Relaxed point defects in PdP4F12 (I-43m)

Each is one defect in a periodic cell, named by the atoms that it adds and removes. Nearby atoms may have rearranged, and its site needn't be the most stable one. Unless it was free, the lattice is the bulk crystal's, which may come from another functional.

One interstitial Ag atom (AgF48P16Pd4, charge -3), loosely relaxed in r2SCAN+rVV10:
69
Lattice="-8.0597 -8.0597 0 -8.0597 0 -8.0597 0 -8.0597 -8.0597" pbc="T T T"
P -9.351 -9.421 -14.957
P -14.951 -14.907 -14.898
F -10.688 -10.29 -14.785
P -13.463 -10.999 -13.57
F -8.843 -9.359 -13.453
P -10.647 -13.343 -13.41
F -7.057 -7.093 -13.36
Pd -12.108 -12.149 -12.264
Ag -11.021 -8.061 -12.063
P -10.93 -10.37 -11.252
F -9.358 -10.745 -11.226
F -6.825 -5.208 -11.157
F -5.203 -6.914 -10.978
F -9.485 -14.657 -10.938
P -13.347 -13.398 -10.92
F -7.061 -9.029 -10.832
F -8.915 -6.804 -10.708
F -11.091 -10.519 -9.656
P -14.758 -9.277 -9.57
F -14.746 -10.841 -9.47
P -9.46 -14.725 -9.364
F -10.506 -7.917 -9.437
F -10.632 -5.674 -9.367
F -5.315 -5.239 -9.35
F -7.136 -10.835 -9.341
P -6.931 -9.277 -9.29
F -5.355 -9.297 -9.25
F -13.223 -9.063 -9.346
F -2.949 -6.835 -9.175
P -9.376 -6.658 -9.192
F -9.417 -13.176 -9.11
F -8.467 -5.277 -9.045
Pd -8.072 -8.118 -7.793
F -5.415 -11.138 -7.077
F -8.562 -2.806 -7.104
F -9.485 -11.007 -6.987
F -11.047 -9.26 -6.859
F -5.157 -7.119 -6.921
F -10.651 -5.119 -6.905
F -7.11 -13.35 -6.792
F -13.374 -6.817 -6.847
F -5.293 -2.903 -6.812
P -9.496 -9.459 -6.728
F -6.652 -5.32 -6.719
F -2.298 -8.076 -6.579
P -6.672 -6.883 -6.605
F -3.117 -5.588 -6.413
F -5.283 -9.426 -5.5
F -6.964 -11.047 -5.301
F -10.698 -6.863 -5.331
F -9.46 -9.527 -5.154
F -9.093 -5.156 -5.157
P -5.329 -2.778 -5.244
F -5.348 -1.199 -5.216
F -6.861 -3.004 -5.055
F -6.553 -6.934 -5.03
F -1.338 -5.377 -4.882
P -2.912 -5.735 -4.823
Pd -4.094 -3.946 -3.836
F -6.67 -9.206 -3.088
F -7.005 -5.09 -2.761
F -1.114 -2.87 -2.815
F -2.702 -1.139 -2.751
P -2.674 -2.718 -2.681
F -5.3 -6.68 -2.545
P -5.445 -5.109 -2.539
F -2.73 -2.83 -1.122
F -5.465 -4.967 -0.973
Pd -8.028 -8.015 -0.266

One interstitial Ag atom (AgF48P16Pd4, charge -2, atomic moments summing to 0.7 μB), loosely relaxed in r2SCAN+rVV10:
69
Lattice="-8.0597 -8.0597 0 -8.0597 0 -8.0597 0 -8.0597 -8.0597" pbc="T T T"
P -9.305 -9.468 -14.875
P -14.961 -14.878 -14.849
F -10.657 -10.3 -14.716
P -13.466 -10.938 -13.583
F -8.791 -9.452 -13.371
F -7.062 -7.058 -13.308
Pd -12.1 -12.132 -12.27
Ag -10.897 -8.056 -12.065
F -9.326 -10.845 -11.173
P -10.874 -10.44 -11.243
F -6.815 -5.143 -11.14
F -5.212 -6.876 -10.961
F -9.532 -14.651 -10.89
P -13.344 -13.364 -10.9
F -7.064 -9.079 -10.883
F -8.849 -6.71 -10.806
F -11.112 -10.505 -9.666
F -10.492 -7.889 -9.715
P -14.799 -9.273 -9.509
F -7.098 -10.872 -9.364
F -10.608 -5.677 -9.442
F -6.734 -2.776 -9.425
P -9.507 -14.716 -9.317
P -6.934 -9.31 -9.337
F -5.362 -9.282 -9.282
F -13.263 -9.065 -9.285
P -9.325 -6.617 -9.288
F -5.296 -5.19 -9.336
F -9.458 -13.169 -9.064
F -2.993 -6.833 -9.12
F -8.433 -5.263 -9.048
Pd -8.116 -8.124 -7.877
F -5.406 -11.046 -7.089
F -8.524 -2.817 -7.114
F -9.501 -11.01 -7.03
F -11.085 -9.274 -6.919
F -5.197 -7.113 -6.942
F -10.673 -5.155 -6.944
F -7.09 -13.319 -6.755
P -9.533 -9.462 -6.781
F -13.388 -6.825 -6.816
F -6.695 -5.316 -6.759
F -5.276 -2.936 -6.821
P -6.719 -6.877 -6.658
F -3.129 -5.59 -6.407
F -2.292 -8.108 -6.312
F -5.222 -9.372 -5.461
P -10.663 -5.297 -5.389
F -6.964 -10.939 -5.32
F -10.724 -6.869 -5.327
P -5.327 -2.803 -5.26
F -9.502 -9.525 -5.207
F -9.114 -5.163 -5.19
F -5.339 -1.232 -5.218
F -6.636 -6.949 -5.083
F -6.852 -3.041 -5.062
F -1.306 -5.267 -4.935
P -2.853 -5.657 -4.84
Pd -4.082 -3.965 -3.825
F -6.718 -9.178 -3.024
F -1.118 -2.874 -2.794
F -2.711 -1.143 -2.752
F -6.997 -5.206 -2.738
F -5.231 -6.748 -2.598
P -2.669 -2.712 -2.641
P -5.441 -5.187 -2.529
F -2.727 -2.803 -1.084
F -5.448 -5.083 -0.964
Pd -8.082 -8.008 -0.193

One interstitial Ag atom (AgF48P16Pd4, atomic moments summing to 0.6 μB), loosely relaxed in r2SCAN+rVV10:
69
Lattice="-8.0597 -8.0597 0 -8.0597 0 -8.0597 0 -8.0597 -8.0597" pbc="T T T"
P -14.458 -14.82 -14.945
P -9.366 -9.723 -14.949
F -9.548 -10.227 -13.453
F -13.981 -14.632 -13.442
P -10.746 -13.43 -13.258
P -13.358 -10.836 -13.305
Ag -8.473 -7.678 -13.259
Pd -12.059 -12.116 -11.978
F -10.735 -9.251 -10.912
F -6.844 -9.26 -10.876
F -9.313 -6.78 -10.891
F -6.855 -5.368 -10.881
F -9.181 -11.014 -10.772
F -5.098 -6.927 -10.756
P -13.359 -13.436 -10.693
P -10.731 -10.806 -10.71
F -13.223 -9.282 -9.55
F -6.852 -2.892 -9.525
P -14.785 -9.391 -9.444
P -6.793 -9.316 -9.309
F -10.981 -6.803 -9.25
P -9.428 -6.685 -9.323
F -10.885 -10.823 -9.153
F -9.312 -5.133 -9.231
P -9.31 -14.867 -9.146
F -6.914 -10.864 -9.149
F -5.246 -9.2 -9.147
F -5.27 -5.221 -9.136
F -9.191 -13.313 -9.024
F -2.805 -6.925 -9.035
Pd -8.116 -8.003 -8.045
Pd -7.966 -0.101 -7.968
F -12.993 -6.771 -7.465
F -9.338 -3.127 -7.475
F -6.77 -13.317 -7.125
F -2.814 -9.365 -7.121
F -5.332 -2.732 -7.058
F -2.96 -5.121 -6.972
F -9.23 -10.877 -6.872
F -5.247 -6.895 -6.857
F -5.187 -10.953 -6.801
F -10.941 -9.256 -6.786
F -10.841 -5.271 -6.755
F -6.86 -5.177 -6.779
P -9.379 -9.328 -6.733
P -6.796 -6.74 -6.722
P -5.45 -2.609 -5.501
P -2.901 -5.169 -5.415
F -7.007 -2.719 -5.397
F -5.336 -1.052 -5.408
F -1.344 -5.046 -5.256
F -9.218 -9.242 -5.18
F -6.888 -6.9 -5.17
F -3.028 -6.722 -5.235
F -6.856 -10.96 -5.139
F -5.198 -9.277 -5.148
F -10.861 -6.927 -5.08
F -9.19 -5.258 -5.079
Pd -4.188 -3.867 -4.164
F -7.058 -9.073 -2.88
F -1.331 -2.807 -2.86
F -5.271 -6.715 -2.848
P -5.433 -5.16 -2.815
F -6.994 -5.112 -2.839
P -2.884 -2.629 -2.817
F -2.917 -1.068 -2.839
F -9.203 -6.9 -2.644
F -5.225 -4.952 -1.286
F -3.089 -2.84 -1.289

One interstitial Fe atom (F48FeP16Pd4, charge +2, atomic moments summing to 3.9 μB), loosely relaxed in r2SCAN+rVV10:
69
Lattice="-8.0597 -8.0597 0 -8.0597 0 -8.0597 0 -8.0597 -8.0597" pbc="T T T"
Pd -8.094 -7.999 -15.835
P -14.668 -14.702 -14.873
P -9.453 -9.474 -14.88
P -10.714 -13.386 -13.39
P -13.429 -10.773 -13.276
F -9.418 -9.447 -13.242
Fe -8.804 -7.356 -13.244
F -6.748 -6.65 -13.244
Pd -12.059 -12.121 -12.1
F -9.064 -7.071 -11.166
F -10.922 -9.27 -10.906
F -6.804 -9.331 -10.925
F -6.831 -5.221 -10.864
P -13.329 -13.414 -10.763
F -9.233 -10.9 -10.779
P -10.798 -10.829 -10.753
F -5.202 -6.918 -10.838
F -10.846 -6.946 -9.592
F -9.193 -5.301 -9.589
P -9.294 -6.852 -9.518
P -6.701 -9.429 -9.357
P -9.37 -14.778 -9.289
P -14.903 -9.286 -9.266
F -9.248 -13.237 -9.2
F -6.788 -10.982 -9.236
F -10.995 -10.904 -9.204
F -5.152 -9.288 -9.239
F -13.367 -9.126 -9.218
F -2.849 -6.877 -9.224
F -5.151 -5.204 -9.212
F -6.973 -2.764 -9.188
Pd -8.07 -8.079 -8.163
F -6.707 -13.175 -6.989
F -2.924 -9.354 -6.954
F -2.905 -5.179 -6.989
F -9.256 -2.926 -7.001
F -9.272 -10.909 -6.871
F -13.149 -6.855 -6.89
F -10.799 -5.28 -6.896
F -6.871 -5.213 -6.935
F -5.28 -2.769 -6.938
F -5.35 -10.756 -6.781
P -9.367 -9.346 -6.789
F -10.924 -9.222 -6.845
F -5.236 -6.911 -6.838
P -6.797 -6.768 -6.808
P -2.858 -5.199 -5.441
P -5.413 -2.664 -5.389
F -6.991 -6.875 -5.265
F -2.824 -6.857 -5.308
F -1.207 -5.241 -5.33
F -6.966 -2.806 -5.286
F -5.344 -1.106 -5.265
F -9.189 -9.206 -5.246
F -10.74 -6.879 -5.166
F -9.171 -5.115 -5.197
F -6.914 -10.932 -5.024
F -5.27 -9.229 -4.991
Pd -4.057 -4.004 -4.13
F -5.222 -6.877 -3.029
F -1.193 -2.863 -2.951
F -2.821 -1.156 -2.852
P -5.349 -5.341 -2.806
F -6.9 -5.223 -2.849
P -2.734 -2.709 -2.79
F -7.096 -9.063 -2.713
F -9.143 -6.92 -2.745
F -5.165 -5.326 -1.255
F -2.815 -2.881 -1.241

One interstitial Fe atom (F48FeP16Pd4, charge +4, atomic moments summing to 3.9 μB), loosely relaxed in r2SCAN+rVV10:
69
Lattice="-8.0597 -8.0597 0 -8.0597 0 -8.0597 0 -8.0597 -8.0597" pbc="T T T"
Pd -8.103 -8.013 -15.909
P -14.67 -14.764 -14.891
P -9.386 -9.537 -14.907
P -10.645 -13.264 -13.451
P -13.493 -10.925 -13.41
Fe -8.813 -7.342 -13.351
F -9.332 -9.438 -13.263
F -6.733 -6.742 -13.249
Pd -12.056 -12.099 -12.04
F -9.171 -7.146 -11.152
F -6.688 -9.028 -10.992
F -10.856 -9.437 -10.893
F -6.965 -4.971 -10.803
F -9.106 -11.007 -10.724
F -5.29 -6.627 -10.74
P -13.494 -13.148 -10.603
P -10.648 -10.957 -10.619
F -10.986 -7.103 -9.586
P -9.452 -7.003 -9.57
P -6.541 -9.19 -9.456
F -9.288 -5.473 -9.481
P -9.413 -14.784 -9.301
F -6.64 -10.727 -9.344
P -14.88 -9.28 -9.314
F -5.027 -8.995 -9.273
F -9.265 -13.243 -9.176
F -13.339 -9.163 -9.239
F -2.898 -6.841 -9.218
F -6.979 -2.756 -9.193
F -10.839 -10.967 -9.087
F -5.32 -4.949 -9.073
Pd -8.078 -8.141 -8.094
F -6.714 -13.227 -6.951
F -2.946 -5.138 -6.957
F -9.135 -2.989 -6.956
F -5.301 -10.927 -6.89
F -2.868 -9.496 -6.939
F -13.147 -6.888 -6.914
F -10.765 -5.159 -6.934
F -5.287 -2.864 -6.911
F -5.175 -7.156 -6.78
F -6.847 -5.481 -6.809
F -9.373 -10.7 -6.688
F -11.028 -9.008 -6.745
P -6.707 -7.011 -6.652
P -9.502 -9.16 -6.598
P -2.874 -5.201 -5.411
P -5.408 -2.704 -5.367
F -2.822 -6.87 -5.333
F -1.214 -5.243 -5.333
F -5.337 -1.146 -5.292
F -6.967 -11.033 -5.193
F -10.881 -6.718 -5.157
F -9.112 -5.143 -5.223
F -6.956 -2.856 -5.223
F -5.242 -9.411 -5.077
F -9.304 -8.956 -5.087
F -6.911 -7.157 -5.135
Pd -4.071 -4.001 -4.057
F -5.313 -6.849 -2.907
F -1.158 -2.925 -2.944
F -7.033 -9.111 -2.775
F -9.218 -6.878 -2.77
F -6.939 -5.132 -2.826
F -2.769 -1.2 -2.793
P -5.396 -5.303 -2.735
P -2.692 -2.754 -2.738
F -5.234 -5.235 -1.185
F -2.747 -2.933 -1.189

One interstitial Fe atom (F48FeP16Pd4, atomic moments summing to 2 μB), loosely relaxed in r2SCAN+rVV10:
69
Lattice="-8.0597 -8.0597 0 -8.0597 0 -8.0597 0 -8.0597 -8.0597" pbc="T T T"
P -15.096 -14.622 -14.799
P -9.544 -8.999 -14.752
P -10.814 -13.336 -13.437
P -13.393 -10.769 -13.445
F -6.848 -6.805 -13.256
F -9.321 -9.149 -13.201
Pd -12.108 -12.069 -12.109
F -9.198 -10.876 -11.083
F -5.19 -6.936 -11.101
F -6.894 -5.324 -10.953
P -13.393 -13.458 -10.863
F -10.856 -9.216 -10.933
P -10.74 -10.773 -10.848
F -6.926 -9.168 -10.837
F -9.193 -6.978 -10.778
F -9.36 -13.169 -9.702
F -2.943 -6.821 -9.672
P -14.586 -9.659 -9.566
P -9.451 -14.723 -9.44
F -13.029 -9.565 -9.411
F -6.651 -3.152 -9.396
F -10.711 -10.892 -9.286
P -6.78 -9.322 -9.288
F -5.221 -5.428 -9.3
F -6.888 -10.881 -9.223
F -5.222 -9.209 -9.217
F -10.917 -6.879 -9.177
P -9.357 -6.785 -9.237
F -9.238 -5.226 -9.208
Pd -15.856 -8.343 -8.48
Pd -8.059 -8.071 -7.922
Fe -1.108 -6.883 -7.251
F -13.616 -6.968 -7.121
F -9.177 -2.443 -7.019
F -5.149 -10.911 -6.931
F -6.885 -5.188 -6.853
F -10.944 -5.132 -6.931
F -6.745 -13.073 -6.774
F -9.303 -10.965 -6.788
F -10.93 -9.266 -6.832
F -5.183 -6.811 -6.79
F -5.281 -2.793 -6.845
P -9.381 -9.403 -6.667
F -3.04 -9.245 -6.741
P -6.745 -6.734 -6.665
F -2.58 -5.554 -6.654
F -6.895 -10.88 -5.353
F -5.249 -9.208 -5.312
F -10.906 -6.839 -5.304
F -9.254 -5.159 -5.292
P -5.411 -2.645 -5.298
F -6.958 -2.763 -5.179
F -5.281 -1.098 -5.197
F -9.326 -9.316 -5.107
F -6.826 -6.766 -5.103
P -2.767 -5.355 -5.025
F -2.958 -6.882 -4.758
F -1.224 -5.267 -4.775
Pd -4.106 -3.957 -3.979
F -6.574 -9.62 -3.073
F -9.045 -7.067 -2.85
F -1.221 -2.834 -2.763
F -2.864 -1.132 -2.777
F -5.265 -6.814 -2.714
F -6.939 -5.144 -2.737
P -2.77 -2.68 -2.664
P -5.39 -5.26 -2.644
F -5.23 -5.087 -1.106
F -2.915 -2.814 -1.12

One interstitial Fe atom (F48FeP16Pd4, charge -2), loosely relaxed in r2SCAN+rVV10:
69
Lattice="-8.0597 -8.0597 0 -8.0597 0 -8.0597 0 -8.0597 -8.0597" pbc="T T T"
F -14.093 -13.199 -14.77
P -14.705 -14.706 -14.618
P -9.369 -8.83 -14.453
P -13.277 -10.781 -13.563
P -10.664 -13.283 -13.296
F -14.067 -14.824 -13.117
F -9.626 -9.22 -12.886
Pd -12.059 -12.033 -12.083
F -6.958 -9.227 -10.91
F -9.372 -6.764 -10.925
P -13.234 -13.499 -10.764
F -4.753 -6.94 -10.823
F -6.727 -5.699 -10.793
F -9.296 -10.873 -10.672
P -10.853 -10.689 -10.668
F -10.856 -9.12 -10.716
F -8.949 -14.675 -10.235
F -13.229 -9.611 -10.097
P -14.82 -9.728 -9.968
F -6.762 -3.271 -9.987
P -6.869 -9.344 -9.357
P -9.472 -6.711 -9.367
F -11.029 -6.684 -9.254
F -6.904 -10.898 -9.234
F -5.325 -9.162 -9.221
F -9.216 -5.179 -9.2
F -5.059 -5.242 -9.212
F -11.081 -10.787 -9.119
F -9.777 -12.963 -8.958
F -2.844 -6.971 -9.046
P -9.413 -14.533 -8.686
Pd -15.728 -8.565 -8.539
Pd -8.231 -8.088 -8.071
F -13.367 -7.28 -7.202
F -4.858 -10.873 -7.02
F -5.356 -6.987 -7.022
Fe -0.516 -7.06 -6.942
F -6.934 -5.244 -6.944
F -9.417 -10.945 -6.784
F -2.825 -9.197 -6.817
P -6.886 -6.8 -6.809
F -10.708 -5.152 -6.807
F -3.359 -5.234 -6.818
F -5.354 -2.876 -6.828
P -9.493 -9.387 -6.72
F -11.048 -9.247 -6.725
F -8.894 -2.297 -6.679
F -6.776 -10.879 -5.692
F -1.428 -5.595 -5.498
F -5.149 -9.219 -5.374
P -2.997 -5.417 -5.318
P -5.395 -2.762 -5.274
F -9.271 -9.232 -5.183
F -6.9 -6.875 -5.248
F -3.352 -6.921 -5.135
F -10.711 -6.791 -5.123
F -9.11 -5.072 -5.081
F -6.923 -2.948 -5.054
F -5.31 -1.219 -5.142
Pd -4.067 -4.013 -3.957
F -7.002 -9.582 -3.481
F -6.957 -5.051 -2.902
F -1.229 -2.923 -2.87
F -5.406 -6.839 -2.835
F -2.814 -1.164 -2.809
P -5.433 -5.286 -2.707
P -2.761 -2.712 -2.674
F -5.357 -5.173 -1.163
F -2.827 -2.819 -1.124

One interstitial Fe atom (F48FeP16Pd4, charge -1, atomic moments summing to 1.1 μB), loosely relaxed in r2SCAN+rVV10:
69
Lattice="-8.0597 -8.0597 0 -8.0597 0 -8.0597 0 -8.0597 -8.0597" pbc="T T T"
P -15.346 -14.557 -14.761
P -9.543 -8.811 -14.846
P -10.875 -13.328 -13.472
F -9.103 -9.022 -13.334
F -7.029 -6.964 -13.261
Pd -12.137 -12.06 -12.122
F -9.189 -10.785 -11.322
F -5.327 -6.953 -11.266
F -10.896 -9.187 -11.061
F -6.935 -5.255 -11.01
P -13.441 -13.492 -10.92
P -10.703 -10.737 -10.944
F -14.482 -9.823 -10.949
F -6.934 -9.196 -10.807
F -9.134 -6.998 -10.755
F -11.041 -14.803 -10.165
F -9.41 -13.129 -10.151
P -9.57 -14.608 -9.555
F -10.498 -10.793 -9.388
P -14.446 -9.82 -9.364
F -5.288 -5.602 -9.362
P -6.77 -9.349 -9.261
F -6.88 -10.906 -9.193
F -12.871 -9.748 -9.248
F -5.213 -9.234 -9.208
F -10.882 -6.924 -9.177
P -9.323 -6.807 -9.219
F -9.228 -5.247 -9.184
F -6.501 -3.325 -9.198
Pd -15.736 -8.424 -8.472
Pd -8.035 -8.085 -7.889
Fe -1.109 -6.836 -7.57
F -13.813 -6.748 -7.106
F -9.389 -2.313 -7.126
F -11.014 -5.125 -6.966
F -5.239 -10.805 -6.872
F -10.932 -9.237 -6.859
F -9.33 -10.956 -6.754
F -6.897 -5.19 -6.846
F -5.188 -2.89 -6.797
F -5.172 -6.781 -6.737
P -9.393 -9.396 -6.643
P -6.733 -6.729 -6.632
F -2.523 -5.531 -6.622
F -7.018 -12.998 -6.452
F -3.059 -8.976 -6.541
F -6.953 -10.75 -5.257
P -5.388 -10.702 -5.316
F -10.967 -6.833 -5.343
F -9.31 -5.163 -5.346
P -5.369 -2.708 -5.258
F -5.264 -9.145 -5.194
F -6.918 -2.822 -5.186
F -5.24 -1.16 -5.185
F -9.388 -9.299 -5.084
F -6.837 -6.74 -5.072
P -2.691 -5.369 -5.021
F -2.837 -6.888 -4.726
F -1.177 -5.187 -4.715
Pd -4.07 -4.008 -3.947
F -8.881 -7.232 -2.763
F -5.222 -6.861 -2.651
F -6.88 -5.175 -2.698
F -1.211 -2.87 -2.668
F -2.874 -1.194 -2.721
P -5.336 -5.305 -2.606
P -2.765 -2.739 -2.616
F -5.165 -5.096 -1.075
F -2.967 -2.891 -1.081

One interstitial Fe atom (F48FeP16Pd4, charge +1, atomic moments summing to 3 μB), loosely relaxed in r2SCAN+rVV10:
69
Lattice="-8.0597 -8.0597 0 -8.0597 0 -8.0597 0 -8.0597 -8.0597" pbc="T T T"
Pd -16.085 -15.964 -15.939
P -14.666 -14.609 -14.863
P -9.46 -9.342 -14.784
P -10.663 -13.295 -13.411
P -13.336 -10.705 -13.294
Fe -8.756 -7.792 -13.329
F -6.799 -6.699 -13.254
F -9.911 -9.714 -13.214
Pd -12.058 -12.118 -12.083
F -9.067 -7.14 -11.178
F -6.856 -5.224 -10.98
F -6.845 -9.357 -10.925
F -5.243 -6.944 -10.934
P -13.364 -13.441 -10.827
P -10.854 -10.842 -10.656
F -11.035 -9.286 -10.725
F -9.285 -10.844 -10.645
F -9.124 -5.309 -9.67
F -10.832 -6.891 -9.607
P -9.273 -6.855 -9.578
P -6.71 -9.426 -9.358
P -9.418 -14.802 -9.305
F -9.343 -13.247 -9.273
F -5.16 -9.279 -9.272
F -5.242 -5.276 -9.267
F -6.788 -10.978 -9.209
P -14.911 -9.336 -9.222
F -13.362 -9.212 -9.157
F -2.902 -6.917 -9.224
F -11.087 -11.017 -9.121
F -6.988 -2.822 -9.145
Pd -8.062 -8.069 -8.164
F -2.86 -9.272 -7.252
F -9.096 -2.755 -7.061
F -2.895 -5.21 -6.956
F -9.283 -10.878 -6.889
F -10.939 -9.193 -6.901
F -5.23 -6.894 -6.867
F -6.872 -5.199 -6.913
F -10.71 -5.089 -6.91
F -5.294 -2.801 -6.889
F -6.705 -13.061 -6.833
F -5.212 -10.714 -6.799
P -9.385 -9.318 -6.803
P -6.788 -6.755 -6.818
F -13.123 -6.713 -6.802
P -2.785 -5.242 -5.405
F -9.251 -9.184 -5.255
F -6.966 -6.893 -5.273
F -2.735 -6.866 -5.27
F -10.68 -6.799 -5.293
F -1.209 -5.119 -5.307
P -5.395 -2.694 -5.337
F -9.126 -5.03 -5.163
F -6.955 -2.762 -5.213
F -5.258 -1.138 -5.221
F -6.833 -10.742 -5.092
F -5.074 -9.167 -5.03
Pd -4.069 -4.039 -4.089
F -5.273 -6.912 -2.961
F -1.174 -2.892 -2.988
F -6.925 -5.227 -2.855
F -9.226 -6.957 -2.773
P -5.372 -5.365 -2.79
P -2.716 -2.781 -2.782
F -2.826 -1.225 -2.798
F -7.041 -9.15 -2.694
F -5.221 -5.318 -1.232
F -2.755 -3.003 -1.241

One interstitial Fe atom (F48FeP16Pd4, charge +3, atomic moments summing to 4.7 μB), loosely relaxed in r2SCAN+rVV10:
69
Lattice="-8.0597 -8.0597 0 -8.0597 0 -8.0597 0 -8.0597 -8.0597" pbc="T T T"
Pd -8.09 -8.013 -15.846
P -14.67 -14.725 -14.855
P -9.449 -9.479 -14.86
P -13.541 -10.893 -13.394
Fe -8.815 -7.321 -13.267
F -9.44 -9.42 -13.219
F -6.728 -6.648 -13.218
Pd -12.06 -12.139 -12.108
F -9.065 -7.09 -11.184
F -6.802 -9.272 -10.984
F -10.951 -9.479 -10.868
F -6.906 -4.997 -10.796
F -9.181 -11.034 -10.737
F -5.244 -6.672 -10.747
P -13.435 -13.193 -10.636
P -10.722 -10.999 -10.647
F -10.859 -7.05 -9.621
F -9.283 -5.325 -9.612
P -9.315 -6.878 -9.542
P -6.682 -9.401 -9.42
P -9.382 -14.794 -9.266
F -6.757 -10.956 -9.322
P -14.887 -9.281 -9.26
F -5.135 -9.244 -9.303
F -9.234 -13.252 -9.167
F -13.346 -9.15 -9.205
F -2.868 -6.852 -9.198
F -6.976 -2.759 -9.173
F -10.951 -11.087 -9.126
F -5.204 -4.946 -9.119
Pd -8.047 -8.082 -8.184
F -6.729 -13.196 -6.974
F -10.661 -5.256 -6.955
F -2.937 -5.144 -6.974
F -9.293 -10.885 -6.852
F -5.405 -10.831 -6.876
F -2.922 -9.373 -6.949
F -10.916 -9.165 -6.892
F -5.207 -6.939 -6.878
F -13.144 -6.836 -6.871
F -6.851 -5.24 -6.889
F -9.257 -2.94 -6.931
F -5.249 -2.794 -6.923
P -9.366 -9.322 -6.809
P -6.764 -6.797 -6.818
P -10.589 -5.259 -5.41
P -2.885 -5.184 -5.427
P -5.407 -2.655 -5.379
F -9.196 -9.135 -5.272
F -6.947 -6.966 -5.279
F -2.842 -6.844 -5.317
F -1.222 -5.236 -5.334
F -6.965 -2.773 -5.296
F -5.31 -1.097 -5.285
F -9.071 -5.107 -5.189
F -7.004 -11.033 -5.122
F -10.767 -6.772 -5.142
F -5.289 -9.392 -5.008
Pd -4.083 -3.981 -4.083
F -5.22 -6.893 -3.043
F -1.178 -2.858 -3.006
F -6.919 -5.256 -2.87
F -2.799 -1.141 -2.873
P -5.368 -5.363 -2.797
P -2.712 -2.692 -2.787
F -7.065 -9.074 -2.713
F -9.174 -6.919 -2.727
F -5.216 -5.375 -1.243
F -2.731 -2.835 -1.232

One interstitial S atom (F48P16Pd4S, charge -2), loosely relaxed in r2SCAN+rVV10:
69
Lattice="-8.0597 -8.0597 0 -8.0597 0 -8.0597 0 -8.0597 -8.0597" pbc="T T T"
P -14.928 -14.979 -14.931
P -9.388 -9.474 -14.862
P -10.869 -13.484 -13.459
F -9.088 -9.214 -13.367
F -6.983 -6.998 -13.374
Pd -12.297 -12.284 -12.294
S -11.669 -8.818 -11.666
F -9.559 -10.805 -11.226
P -11.156 -10.593 -11.156
F -9.215 -6.745 -10.965
P -13.46 -13.486 -10.864
F -5.268 -6.999 -10.852
F -6.964 -5.349 -10.865
F -6.999 -9.051 -10.806
F -9.682 -8.562 -9.68
F -11.218 -10.807 -9.559
P -9.424 -14.844 -9.434
P -14.862 -9.48 -9.388
P -9.396 -6.908 -9.394
F -9.263 -13.302 -9.273
F -5.224 -9.451 -9.326
P -6.79 -9.226 -9.26
F -2.923 -6.848 -9.326
F -9.253 -5.239 -9.251
F -5.21 -5.24 -9.31
F -7.186 -10.745 -9.206
F -10.967 -6.743 -9.216
F -6.821 -2.968 -9.179
F -13.365 -9.226 -9.09
Pd -7.814 -7.842 -7.808
F -9.214 -10.745 -7.183
F -5.442 -11.295 -7.134
F -7.018 -13.435 -7.03
F -10.814 -9.052 -6.996
F -13.371 -7.006 -6.98
F -10.878 -5.351 -6.963
F -2.782 -4.859 -6.931
F -2.887 -9.464 -6.787
P -9.267 -9.226 -6.788
F -9.18 -2.963 -6.816
F -5.1 -2.626 -6.757
F -5.019 -6.563 -6.672
F -6.689 -4.92 -6.687
P -6.6 -6.498 -6.593
P -5.581 -11.096 -5.579
F -5.65 -9.534 -5.644
F -2.52 -6.774 -5.62
F -7.137 -11.298 -5.447
P -2.629 -5.233 -5.419
F -10.857 -6.996 -5.262
F -1.1 -4.951 -5.274
F -9.333 -9.452 -5.221
F -9.314 -5.238 -5.216
P -5.2 -2.652 -5.197
F -6.759 -2.632 -5.087
F -6.682 -6.558 -5.011
F -4.961 -1.123 -4.954
Pd -3.979 -4.098 -3.985
F -6.787 -9.469 -2.887
F -9.311 -6.852 -2.932
F -6.921 -4.853 -2.777
F -1.081 -2.951 -2.765
F -2.765 -1.318 -2.77
P -5.409 -5.231 -2.631
P -2.635 -2.879 -2.641
F -5.616 -6.772 -2.51
F -5.257 -4.941 -1.104
F -2.761 -2.952 -1.087
Pd -0.124 -0.109 -0.127

One interstitial S atom (F48P16Pd4S), loosely relaxed in r2SCAN+rVV10:
69
Lattice="-8.0597 -8.0597 0 -8.0597 0 -8.0597 0 -8.0597 -8.0597" pbc="T T T"
Pd -7.75 -8.049 -15.777
P -9.268 -9.329 -14.751
F -14.529 -13.41 -14.458
P -14.465 -14.981 -14.381
P -10.767 -13.182 -13.381
F -9.186 -9.413 -13.186
F -6.568 -7.037 -12.83
Pd -12.192 -11.915 -12.146
F -6.961 -9.236 -10.973
F -9.28 -10.989 -10.902
F -9.293 -6.762 -10.94
P -10.822 -10.729 -10.795
F -10.782 -9.166 -10.791
P -13.381 -13.211 -10.713
F -5.097 -6.703 -10.666
F -6.884 -5.161 -10.696
F -10.518 -13.867 -10.53
P -9.642 -14.77 -9.628
P -6.839 -9.351 -9.42
P -9.414 -6.701 -9.381
F -6.92 -10.911 -9.315
F -5.285 -9.218 -9.322
F -10.973 -6.782 -9.276
F -10.934 -10.95 -9.248
P -14.742 -9.313 -9.222
F -13.174 -9.331 -9.156
F -9.275 -5.152 -9.223
F -5.082 -4.9 -9.186
F -2.7 -7.583 -9.034
F -6.916 -2.792 -9.049
S -8.526 -13.749 -8.511
Pd -8.14 -8.059 -8.108
F -6.987 -5.189 -7.002
F -9.112 -2.799 -6.989
F -9.389 -10.893 -6.867
F -5.348 -10.749 -6.943
F -11.008 -9.18 -6.895
F -5.294 -6.823 -6.914
F -3.009 -5.286 -6.852
F -10.823 -5.139 -6.883
P -9.457 -9.33 -6.791
F -2.775 -9.274 -6.797
P -6.853 -6.735 -6.827
F -5.159 -2.972 -6.835
F -12.908 -7.042 -6.399
P -5.45 -10.644 -5.383
F -7.008 -10.768 -5.273
F -5.361 -9.085 -5.278
F -2.816 -7.009 -5.251
F -6.991 -6.786 -5.27
P -2.736 -5.449 -5.323
F -1.176 -5.323 -5.349
P -5.3 -2.895 -5.282
F -9.339 -9.195 -5.238
F -6.854 -3.015 -5.189
F -10.661 -6.672 -5.096
F -9.24 -4.826 -5.149
F -5.197 -1.342 -5.131
Pd -3.992 -4.172 -3.974
F -6.881 -5.245 -2.989
F -3.04 -1.24 -3.008
F -5.31 -6.997 -2.81
F -1.206 -2.716 -2.814
F -6.807 -9.281 -2.728
F -9.05 -7.608 -2.665
P -5.355 -5.437 -2.718
P -2.766 -2.755 -2.734
F -5.376 -5.323 -1.158
F -2.889 -2.723 -1.176
